Relaxed surfaces of VCoP (P-62m)

Miller indices refer to the conventional cell with roughly a = 5.7 Å, c = 3.5 Å. A slab's termination, or an adsorbate's site, needn't be the most stable one. Unless it was free, the lattice is the bulk crystal's, which may come from another functional.

A (11-21) slab (12 Co, 12 P and 12 V atoms, net moment 5.2 μB), relaxed in RPBE with the first 18 atoms held:
36
Lattice="6.8566 0 0 0.6862 6.8221 0 0 0 22.4673" pbc="T T F"
P 0.969 1.555 5.992
P 5.899 6.013 5.992
V 3.214 0.738 6.358
V 6.487 3.698 6.358
Co 2.21 3.28 6.684
Co 4.059 4.952 6.684
V 1.502 5.921 6.753
Co 5.913 1.043 7.07
P 4.364 2.756 7.077
P 0.926 4.026 8.288
P 3.444 6.304 8.288
V 1.387 1.569 8.492
V 5.843 5.599 8.492
Co 3.989 1.239 8.866
Co 5.911 2.977 8.866
V 3.322 3.907 9.019
P 6.185 0.742 9.42
Co 1.572 5.842 9.393
P 2.761 1.989 10.541
P 5.287 4.274 10.541
V 0.812 3.549 10.797
V 3.93 6.369 10.797
Co 0.848 0.989 11.128
Co 6.474 6.078 11.128
V 5.186 1.847 11.33
Co 3.398 3.824 11.6
P 1.836 5.551 11.62
V 2.643 1.51 12.933
V 5.776 4.344 12.933
P 0.302 2.271 13.018
P 5.253 6.749 13.018
Co 1.457 4.114 13.284
Co 3.304 5.784 13.284
V 0.81 6.686 13.408
Co 5.086 1.958 13.686
P 3.603 3.597 13.894

A (11-21) slab (12 Co, 12 P and 12 V atoms, net moment 5 μB), relaxed in RPBE with the first 18 atoms held:
36
Lattice="6.8566 0 0 0.6862 6.8221 0 0 0 22.4673" pbc="T T F"
P 3.623 3.575 6.046
Co 5.107 1.934 6.279
V 0.816 6.679 6.522
Co 1.467 4.08 6.663
Co 3.336 5.771 6.663
V 2.663 1.495 7.025
P 0.307 2.25 6.997
V 5.789 4.322 7.025
P 5.274 6.742 6.997
Co 3.406 3.815 8.316
P 1.848 5.538 8.288
V 5.156 1.881 8.69
Co 0.888 0.95 8.843
Co 6.509 6.034 8.843
V 0.819 3.572 9.217
V 3.906 6.365 9.217
P 2.759 1.999 9.42
P 5.277 4.277 9.42
P 6.186 0.741 10.588
Co 1.563 5.853 10.596
V 3.353 3.874 10.973
Co 3.994 1.24 11.091
Co 5.909 2.972 11.091
V 1.386 1.567 11.5
V 5.845 5.599 11.5
P 0.94 4.024 11.63
P 3.444 6.289 11.63
Co 5.919 1.037 12.917
P 4.372 2.747 12.902
V 1.514 5.907 13.209
Co 2.211 3.28 13.273
Co 4.058 4.951 13.273
V 3.216 0.717 13.583
V 6.508 3.694 13.583
P 0.98 1.547 13.981
P 5.905 6.002 13.981

A (11-21) slab with N added as an adsorbate (12 Co, 1 N, 12 P and 12 V atoms, net moment 4.5 μB), relaxed in RPBE with the first 18 atoms held:
37
Lattice="6.8566 0 0 0.6862 6.8221 0 0 0 22.4673" pbc="T T F"
P 0.969 1.555 5.992
P 5.899 6.013 5.992
V 3.214 0.738 6.358
V 6.487 3.698 6.358
Co 2.21 3.28 6.684
Co 4.059 4.952 6.684
V 1.502 5.921 6.753
Co 5.913 1.043 7.07
P 4.364 2.756 7.077
P 0.926 4.026 8.288
P 3.444 6.304 8.288
V 1.387 1.569 8.492
V 5.843 5.599 8.492
Co 3.989 1.239 8.866
Co 5.911 2.977 8.866
V 3.322 3.907 9.019
P 6.185 0.742 9.42
Co 1.572 5.842 9.393
P 2.757 2 10.533
P 5.284 4.273 10.563
V 0.802 3.546 10.799
V 3.92 6.378 10.76
Co 0.857 0.963 11.115
Co 6.479 6.04 11.158
V 5.195 1.876 11.308
Co 3.394 3.829 11.624
P 1.839 5.538 11.626
V 2.638 1.573 12.925
P 5.206 6.814 12.892
P 0.312 2.23 12.99
V 5.842 4.409 13.13
Co 3.34 5.815 13.247
Co 1.518 4.066 13.351
V 0.723 6.608 13.481
Co 5.104 1.933 13.672
P 3.664 3.6 13.923
N 7.11 5.058 14.325
